Relaxed surfaces of SnGe3 (P-4m2)

Miller indices refer to the conventional cell with roughly a = 4.2 Å, c = 6.0 Å. A slab's termination, or an adsorbate's site, needn't be the most stable one. Unless it was free, the lattice is the bulk crystal's, which may come from another functional.

A (001) slab (18 Ge and 6 Sn atoms), relaxed in r2SCAN+rVV10 with the first 12 atoms held:
24
Lattice="4.1532 0 0 0 8.3064 0 0 0 30.416" pbc="T T F"
Ge 0 2.077 11.464
Ge 0 6.23 11.464
Sn 0 0 13.046
Sn 0 4.153 13.046
Ge 2.077 0 14.627
Ge 2.077 4.153 14.627
Ge 2.077 2.077 15.999
Ge 2.077 6.23 15.999
Ge 0 2.077 17.37
Ge 0 6.23 17.37
Sn 0 0 18.951
Sn 0 4.153 18.951
Sn 0 8.122 6.847
Sn 0 5.317 7.63
Ge 2.077 8.267 8.597
Ge 2.077 4.14 8.689
Ge 2.077 2.006 10.047
Ge 2.077 6.306 10.125
Ge 2.077 4.052 20.476
Ge 2.077 0.03 20.621
Ge 2.077 6.158 21.958
Ge 2.077 2.138 22.054
Ge 0 5.009 22.68
Ge 0 2.639 23.47
